Relaxed structures: P63/m Si3N4(10-10) on Fm-3m Rb2Te(111)

4 cells of Si3N4(10-10) on 3 of Rb2Te(111), with [0001] along [10-1]; the film is strained by +3.4% and +2.6% in the plane and −2.0% along its normal. The learned potential PET-MAD placed the film on the substrate, for up to three pairs of terminations. DFT then relaxed up to 6 Å on each side of the interface, with the rest of the substrate held and the rest of the film rigid, and the same atoms of each slab alone.

The interface (96 N, 24 Rb, 72 Si and 12 Te atoms), relaxed in r2SCAN+rVV10:
204
Lattice="6.0023 0 0 -3.0011 15.5943 0 0 0 50.4" pbc="T T F"
Rb -0.002 3.47 6.645
Rb 2.999 8.668 6.645
Rb -0.002 13.866 6.645
Te 6 0.004 7.826
Te 2.999 5.203 7.826
Te -0.002 10.401 7.826
Rb 3.005 1.74 9.093
Rb 0.004 6.938 9.093
Rb 3.005 12.136 9.093
Rb 0 0 11.529
Rb 3.001 5.198 11.529
Rb 0 10.396 11.529
Te 3.001 1.733 12.754
Te 0 6.931 12.754
Te 3.001 12.129 12.754
Rb 0 3.465 13.979
Rb 3.001 8.664 13.979
Rb 0 13.862 13.979
Rb 3.001 1.733 16.429
Rb 0 6.931 16.429
Rb 3.001 12.129 16.429
Te 0 3.465 17.655
Te 3.001 8.664 17.655
Te 0 13.862 17.655
Rb 0 0 18.88
Rb 3.001 5.198 18.88
Rb 0 10.396 18.88
Rb 3.005 8.756 21.211
Rb 0.004 3.568 21.5
Rb 0.007 13.738 21.861
Te 3.005 5.4 22.433
Te 0.005 10.309 22.369
Te 3.01 15.391 23.501
Rb 0.005 7.005 23.669
Rb 3.008 11.527 24.101
Rb 3.011 2.442 24.304
Si 3.012 15.33 26.037
N 1.504 3.498 26.508
N 4.52 3.498 26.507
N -1.524 8.377 26.542
N 1.546 8.377 26.543
N -1.456 11.332 26.509
N 1.477 11.332 26.51
N 1.477 0.585 26.566
N 4.547 0.585 26.567
Si 3.012 7.542 26.591
N 3.012 13.745 26.755
N 3.012 5.916 26.866
N 0.011 13.827 26.945
N 0.011 6.042 26.975
Si 0.011 15.531 26.977
Si 0.011 7.759 27.099
Si 1.497 4.974 27.222
Si 4.527 4.974 27.222
Si -1.5 12.841 27.192
Si 1.521 12.841 27.192
Si 1.445 2.143 27.445
Si 4.58 2.143 27.445
Si -1.544 9.993 27.414
Si 1.566 9.993 27.414
N 3.012 1.712 28.339
N 0.011 9.416 28.303
N 3.012 9.758 28.417
N 0.011 2.011 28.454
N -1.498 12.631 28.944
N 1.52 12.632 28.944
N 1.519 4.829 28.962
N 4.506 4.829 28.962
Si 0.011 4.762 29.846
Si 0.011 12.585 29.821
Si 3.012 12.578 29.84
Si 3.012 4.768 29.852
Si 0.011 1.743 30.148
Si 3.012 1.697 30.129
Si 0.011 9.489 30.142
Si 3.012 9.549 30.143
N -1.496 8.668 30.546
N 1.518 8.668 30.546
N 1.508 0.872 30.56
N 4.516 0.872 30.56
N 3.012 3.315 30.819
N 3.013 6.24 30.792
N 0.011 6.252 30.771
N 0.011 11.114 30.795
N 3.012 11.14 30.844
N 0.011 14.038 30.783
N 3.013 14.036 30.795
N 0.011 3.344 30.855
Si 1.512 7.051 31.232
Si 4.513 7.051 31.232
Si -1.489 14.848 31.232
Si 1.512 14.848 31.232
Si 0.009 3.531 32.563
Si 3.01 3.531 32.563
Si 0.009 11.328 32.563
Si 3.01 11.328 32.563
N 1.51 4.347 33.043
N 4.512 4.347 33.043
N 1.511 7.238 32.955
N 4.512 7.238 32.955
N -1.491 12.144 33.043
N 1.51 12.144 33.043
N -1.49 15.035 32.955
N 1.511 15.035 32.955
N 0.007 1.895 33.195
N 3.008 1.895 33.195
N 0.007 9.692 33.195
N 3.008 9.692 33.195
Si 1.507 1.052 33.618
Si 4.508 1.052 33.618
Si -1.494 8.849 33.618
Si 1.507 8.849 33.618
Si 1.508 5.827 33.979
Si 4.509 5.827 33.979
Si -1.493 13.624 33.979
Si 1.508 13.624 33.979
N 0.007 5.816 34.895
N 3.009 5.816 34.895
N 0.008 13.613 34.895
N 3.009 13.613 34.895
N 1.507 0.87 35.341
N 4.508 0.87 35.341
N -1.494 8.667 35.341
N 1.507 8.667 35.341
Si 0.007 0.856 36.257
Si 3.008 0.856 36.257
Si 0.007 8.653 36.257
Si 3.008 8.653 36.257
Si 0.007 5.633 36.618
Si 3.008 5.633 36.618
Si 0.007 13.43 36.618
Si 3.008 13.43 36.618
N 1.507 4.783 37.033
N 4.508 4.783 37.033
N -1.494 12.58 37.033
N 1.507 12.58 37.033
N 0.012 2.337 37.196
N 3.013 2.337 37.196
N 0.012 10.134 37.196
N 3.013 10.134 37.196
N 0.008 7.244 37.285
N 3.009 7.244 37.285
N 0.008 15.041 37.285
N 3.009 15.041 37.285
Si 1.512 3.152 37.679
Si 4.513 3.152 37.679
Si -1.489 10.949 37.679
Si 1.512 10.949 37.679
Si 0.009 7.43 39.009
Si 3.01 7.43 39.009
Si 0.009 15.227 39.009
Si 3.01 15.227 39.009
N 1.511 3.343 39.407
N 4.513 3.343 39.407
N -1.49 11.14 39.407
N 1.511 11.14 39.407
N 1.51 0.435 39.489
N 4.511 0.435 39.489
N -1.491 8.232 39.489
N 1.51 8.232 39.489
N 0.009 5.798 39.639
N 3.01 5.798 39.639
N 0.009 13.595 39.639
N 3.01 13.595 39.639
Si 1.509 4.961 40.064
Si 4.51 4.961 40.064
Si -1.492 12.758 40.064
Si 1.509 12.758 40.064
Si 1.509 1.918 40.418
Si 4.51 1.918 40.418
Si -1.492 9.715 40.418
Si 1.509 9.715 40.418
N 0.009 1.877 41.325
N 3.01 1.877 41.325
N 0.009 9.674 41.325
N 3.01 9.674 41.325
N 1.509 4.861 41.802
N 4.51 4.861 41.802
N -1.492 12.658 41.802
N 1.509 12.658 41.802
Si 0.009 4.616 42.736
Si 3.01 4.616 42.736
Si 0.009 12.414 42.736
Si 3.01 12.414 42.736
Si 0.009 1.873 43.085
Si 3.01 1.873 43.085
Si 0.009 9.671 43.085
Si 3.01 9.671 43.085
N 1.509 0.907 43.453
N 4.51 0.907 43.453
Si 1.51 7.057 43.512
Si 4.511 7.057 43.512
N -1.492 8.705 43.453
N 1.509 8.705 43.453
Si -1.491 14.854 43.512
Si 1.51 14.854 43.512
N 0.009 6.272 43.579
N 3.01 6.272 43.579
N 0.009 14.069 43.579
N 3.01 14.069 43.579
N 0.006 3.354 43.764
N 3.007 3.354 43.764
N 0.006 11.151 43.764
N 3.007 11.151 43.764

The strained slab of P63/m Si3N4(10-10) alone (96 N and 72 Si atoms), relaxed in r2SCAN+rVV10:
168
Lattice="6.0023 0 0 -3.0011 15.5943 0 0 0 30.72" pbc="T T F"
N 1.511 3.562 6.725
N 4.518 3.562 6.725
N -1.446 11.359 6.728
N 1.473 11.359 6.728
N 1.479 0.615 6.758
N 4.55 0.616 6.758
Si 3.015 7.598 6.839
N -1.521 8.414 6.756
N 1.548 8.413 6.756
Si 3.014 15.391 6.838
N 3.014 5.97 7.107
N 3.014 13.761 7.103
N 0.014 6.074 7.229
N 0.013 13.876 7.232
Si 0.013 7.779 7.251
Si 0.013 15.58 7.252
Si 1.499 5.027 7.447
Si 4.53 5.027 7.447
Si -1.467 12.824 7.448
Si 1.493 12.825 7.448
Si 1.457 2.219 7.625
Si 4.572 2.219 7.625
Si -1.536 10.016 7.625
Si 1.563 10.016 7.625
N 3.014 1.668 8.519
N 0.013 9.454 8.523
N 0.013 1.967 8.637
N 3.014 9.772 8.631
N 1.521 4.831 9.193
N 4.508 4.831 9.192
N -1.491 12.631 9.193
N 1.518 12.631 9.193
Si 0.013 4.771 10.069
Si 3.015 4.771 10.074
Si 0.013 12.573 10.067
Si 3.015 12.564 10.076
Si 3.014 1.69 10.343
Si 0.013 9.485 10.343
Si 0.013 1.742 10.354
Si 3.014 9.541 10.35
N 1.51 0.863 10.76
N 4.519 0.863 10.76
N -1.494 8.66 10.76
N 1.52 8.66 10.76
N 3.014 3.304 11.032
N 0.014 6.245 11.006
N 3.015 6.232 11.025
N 0.013 11.104 11.027
N 0.014 14.037 11.014
N 3.015 14.034 11.017
N 0.013 3.336 11.068
N 3.014 11.129 11.07
Si 1.514 7.047 11.453
Si 4.516 7.047 11.453
Si -1.487 14.844 11.453
Si 1.515 14.844 11.453
Si 0.012 3.527 12.784
Si 3.013 3.527 12.784
Si 0.012 11.324 12.784
Si 3.013 11.324 12.784
N 1.513 7.234 13.176
N 4.514 7.234 13.176
N -1.488 15.031 13.176
N 1.513 15.031 13.176
N 1.513 4.343 13.264
N 4.514 4.343 13.264
N -1.488 12.14 13.264
N 1.513 12.14 13.264
N 0.009 1.891 13.416
N 3.01 1.891 13.416
N 0.009 9.688 13.416
N 3.01 9.688 13.416
Si 1.51 1.048 13.839
Si 4.511 1.048 13.839
Si -1.491 8.845 13.839
Si 1.51 8.845 13.839
Si 1.51 5.823 14.2
Si 4.512 5.823 14.2
Si -1.491 13.62 14.2
Si 1.51 13.62 14.2
N 0.01 5.812 15.116
N 3.011 5.812 15.116
N 0.01 13.609 15.116
N 3.011 13.609 15.116
N 1.51 0.866 15.562
N 4.511 0.866 15.562
N -1.492 8.663 15.562
N 1.509 8.663 15.562
Si 0.009 0.852 16.478
Si 3.01 0.852 16.478
Si 0.009 8.649 16.478
Si 3.01 8.649 16.478
Si 0.009 5.629 16.839
Si 3.01 5.629 16.839
Si 0.009 13.426 16.839
Si 3.01 13.426 16.839
N 1.509 4.779 17.254
N 4.511 4.779 17.254
N -1.492 12.576 17.254
N 1.509 12.576 17.254
N 0.014 2.333 17.417
N 3.015 2.333 17.417
N 0.014 10.13 17.417
N 3.015 10.13 17.417
N 0.01 7.24 17.506
N 3.011 7.24 17.506
N 0.01 15.037 17.506
N 3.011 15.037 17.506
Si 1.515 3.148 17.9
Si 4.516 3.148 17.9
Si -1.487 10.945 17.9
Si 1.514 10.945 17.9
Si 0.012 7.426 19.23
Si 3.013 7.426 19.23
Si 0.012 15.223 19.23
Si 3.013 15.223 19.23
N 1.514 3.339 19.628
N 4.515 3.339 19.628
N -1.487 11.136 19.628
N 1.514 11.136 19.628
N 1.513 0.431 19.71
N 4.514 0.431 19.71
N -1.488 8.228 19.71
N 1.513 8.228 19.71
N 0.011 5.794 19.86
N 3.012 5.794 19.86
N 0.011 13.591 19.86
N 3.012 13.591 19.86
Si 1.511 4.957 20.285
Si 4.513 4.957 20.285
Si -1.49 12.754 20.285
Si 1.511 12.754 20.285
Si 1.512 1.914 20.639
Si 4.513 1.914 20.639
Si -1.49 9.711 20.639
Si 1.512 9.711 20.639
N 0.011 1.873 21.546
N 3.012 1.873 21.546
N 0.011 9.67 21.546
N 3.012 9.67 21.546
N 1.511 4.857 22.023
N 4.512 4.857 22.023
N -1.49 12.654 22.023
N 1.511 12.654 22.023
Si 0.011 4.612 22.957
Si 3.012 4.612 22.957
Si 0.011 12.41 22.957
Si 3.012 12.41 22.957
Si 0.011 1.869 23.306
Si 3.012 1.869 23.306
Si 0.011 9.667 23.306
Si 3.012 9.667 23.306
N 1.511 0.903 23.674
N 4.512 0.903 23.674
Si 1.513 7.053 23.733
Si 4.514 7.053 23.733
N -1.49 8.701 23.674
N 1.511 8.701 23.674
Si -1.488 14.85 23.733
Si 1.513 14.85 23.733
N 0.012 6.268 23.8
N 3.013 6.268 23.8
N 0.012 14.065 23.8
N 3.013 14.065 23.8
N 0.008 3.35 23.985
N 3.009 3.35 23.985
N 0.008 11.147 23.985
N 3.009 11.147 23.985
